Relaxed surfaces of Ba2Zn6Ge3 (P-62m)

Miller indices refer to the conventional cell with roughly a = 8.0 Å, c = 4.4 Å. A slab's termination, or an adsorbate's site, needn't be the most stable one. Unless it was free, the lattice is the bulk crystal's, which may come from another functional.

A (10-10) slab (4 Ba, 6 Ge and 12 Zn atoms), relaxed in RPBE:
22
Lattice="4.4396 0 0 0 8.1082 0 0 0 27.808" pbc="T T F"
Ge 2.22 6.596 7.876
Ba 0 4.079 8.038
Zn 2.22 0.83 8.888
Zn 0 7.338 9.061
Ge 2.22 2.969 10.358
Zn 2.22 5.823 10.385
Zn 0 1.52 10.487
Zn 0 7.429 11.727
Zn 2.22 1.24 12.449
Ba 0 4.125 12.742
Ge 2.22 6.701 12.888
Ge 2.22 2.647 14.92
Ba 0 0.071 15.066
Zn 2.22 5.294 15.359
Zn 0 3.374 16.081
Zn 0 5.574 17.321
Zn 2.22 1.769 17.423
Ge 2.22 7.023 17.45
Zn 0 3.284 18.747
Zn 2.22 4.884 18.92
Ba 0 0.025 19.77
Ge 2.22 2.542 19.932

A (10-10) slab with O added as an adsorbate (8 Ba, 12 Ge, 1 O and 24 Zn atoms), relaxed in RPBE with the first 30 atoms held:
45
Lattice="-8.8791 0 0 -4.4396 -8.1082 0 0 0 27.808" pbc="T T F"
Ge -6.659 -1.513 6.626
Ge -2.22 -1.513 6.626
Ba -8.879 -4.029 6.788
Ba -4.44 -4.029 6.788
Zn -11.099 -7.278 7.638
Zn -6.659 -7.278 7.638
Zn -8.879 -0.77 7.811
Zn -4.44 -0.77 7.811
Ge -11.099 -5.14 9.108
Ge -6.659 -5.14 9.108
Zn -6.659 -2.285 9.135
Zn -2.22 -2.285 9.135
Zn -8.879 -6.589 9.237
Zn -4.44 -6.589 9.237
Zn -8.879 -0.68 10.477
Zn -4.44 -0.68 10.477
Zn -11.099 -6.868 11.199
Zn -6.659 -6.868 11.199
Ba -8.879 -3.984 11.492
Ba -4.44 -3.984 11.492
Ge -6.659 -1.407 11.638
Ge -2.22 -1.407 11.638
Ge -11.099 -5.462 13.67
Ge -6.659 -5.462 13.67
Ba -8.879 -8.038 13.816
Ba -4.44 -8.038 13.816
Zn -6.659 -2.814 14.109
Zn -2.22 -2.814 14.109
Zn -8.879 -4.734 14.831
Zn -4.44 -4.734 14.831
Zn -8.823 -2.54 16.14
Zn -4.495 -2.54 16.142
Ge -6.659 -1.165 16.085
Zn -11.1 -6.478 16.157
Zn -6.658 -6.337 16.213
Ge -2.219 -1.124 16.179
Zn -8.818 -4.879 17.522
Zn -4.493 -4.881 17.521
Zn -2.218 -3.321 17.516
Zn -6.654 -3.05 18.314
Ge -11.095 -5.585 18.608
Ge -6.656 -5.603 18.71
Ba -8.68 -0.225 18.822
Ba -4.633 -0.224 18.821
O -6.656 -1.425 19.405

A (10-10) slab with O added as an adsorbate (8 Ba, 12 Ge, 1 O and 24 Zn atoms), relaxed in RPBE with the first 30 atoms held:
45
Lattice="-8.8791 0 0 -4.4396 -8.1082 0 0 0 27.808" pbc="T T F"
Ge -6.659 -1.513 6.626
Ge -2.22 -1.513 6.626
Ba -8.879 -4.029 6.788
Ba -4.44 -4.029 6.788
Zn -11.099 -7.278 7.638
Zn -6.659 -7.278 7.638
Zn -8.879 -0.77 7.811
Zn -4.44 -0.77 7.811
Ge -11.099 -5.14 9.108
Ge -6.659 -5.14 9.108
Zn -6.659 -2.285 9.135
Zn -2.22 -2.285 9.135
Zn -8.879 -6.589 9.237
Zn -4.44 -6.589 9.237
Zn -8.879 -0.68 10.477
Zn -4.44 -0.68 10.477
Zn -11.099 -6.868 11.199
Zn -6.659 -6.868 11.199
Ba -8.879 -3.984 11.492
Ba -4.44 -3.984 11.492
Ge -6.659 -1.407 11.638
Ge -2.22 -1.407 11.638
Ge -11.099 -5.462 13.67
Ge -6.659 -5.462 13.67
Ba -8.879 -8.038 13.816
Ba -4.44 -8.038 13.816
Zn -6.659 -2.814 14.109
Zn -2.22 -2.814 14.109
Zn -8.879 -4.734 14.831
Zn -4.44 -4.734 14.831
Zn -11.103 -6.465 16.061
Zn -8.921 -2.532 16.127
Zn -4.386 -2.533 16.135
Ge -2.22 -1.017 16.146
Zn -6.653 -6.366 16.177
Ge -6.655 -1.145 16.18
Zn -4.469 -4.852 17.472
Zn -8.84 -4.845 17.477
Zn -6.651 -3.241 17.685
Zn -2.197 -3.023 17.791
Ge -11.095 -5.538 18.464
Ba -13.221 -8.06 18.718
Ba -8.972 -8.056 18.722
Ge -6.655 -5.572 18.699
O -11.097 -7.06 19.578

A (10-10) slab (8 Ba, 12 Ge and 24 Zn atoms), relaxed in RPBE with the first 30 atoms held:
44
Lattice="-8.8791 0 0 -4.4396 -8.1082 0 0 0 27.808" pbc="T T F"
Ge -6.659 -1.513 6.626
Ge -2.22 -1.513 6.626
Ba -8.879 -4.029 6.788
Ba -4.44 -4.029 6.788
Zn -11.099 -7.278 7.638
Zn -6.659 -7.278 7.638
Zn -8.879 -0.77 7.811
Zn -4.44 -0.77 7.811
Ge -11.099 -5.14 9.108
Ge -6.659 -5.14 9.108
Zn -6.659 -2.285 9.135
Zn -2.22 -2.285 9.135
Zn -8.879 -6.589 9.237
Zn -4.44 -6.589 9.237
Zn -8.879 -0.68 10.477
Zn -4.44 -0.68 10.477
Zn -11.099 -6.868 11.199
Zn -6.659 -6.868 11.199
Ba -8.879 -3.984 11.492
Ba -4.44 -3.984 11.492
Ge -6.659 -1.407 11.638
Ge -2.22 -1.407 11.638
Ge -11.099 -5.462 13.67
Ge -6.659 -5.462 13.67
Ba -8.879 -8.038 13.816
Ba -4.44 -8.038 13.816
Zn -6.659 -2.814 14.109
Zn -2.22 -2.814 14.109
Zn -8.879 -4.734 14.831
Zn -4.44 -4.734 14.831
Zn -8.88 -2.535 16.079
Zn -4.438 -2.535 16.08
Zn -11.097 -6.344 16.169
Zn -6.658 -6.34 16.169
Ge -6.659 -1.089 16.188
Ge -2.219 -1.087 16.188
Zn -8.879 -4.822 17.501
Zn -4.439 -4.824 17.499
Zn -6.658 -3.231 17.663
Zn -2.219 -3.233 17.659
Ba -8.878 -8.081 18.514
Ba -4.44 -8.083 18.515
Ge -11.099 -5.571 18.677
Ge -6.659 -5.572 18.676
